Relaxed structures from a DFT study of a free-standing 0.61 nm thick (111) film of CoSi2 (Fm-3m); 6 atomic layers, both faces Si-terminated and cut 0.77 Å above the next Co layer, with 8.2 F atoms/nm² adsorbed in an ordered layer on the top face

They can include metastable forms, forms that only their symmetry keeps from distorting, and reference structures, such as a clean host or a free molecule. Many lattices were held, and may come from another functional.

A film (2 Co, 1 F and 4 Si atoms), relaxed in PBEsol:
7
Lattice="3.757 0 0 1.8785 3.2536 0 0 0 19.6" pbc="T T F"
Si 2.084 3.068 7.429
Co 3.963 1.983 8.107
Si 2.084 0.899 8.76
Si 3.963 1.983 10.408
Co 2.084 0.899 11.007
Si 2.084 3.068 11.69
F 2.084 3.068 13.307

A film (2 Co, 1 F and 4 Si atoms), relaxed in r2SCAN:
7
Lattice="3.757 0 0 1.8785 3.2536 0 0 0 19.6" pbc="T T F"
Si 2.084 3.068 7.463
Co 3.963 1.983 8.13
Si 2.084 0.899 8.759
Si 3.963 1.983 10.431
Co 2.084 0.899 11.003
Si 2.084 3.068 11.657
F 2.084 3.068 13.266
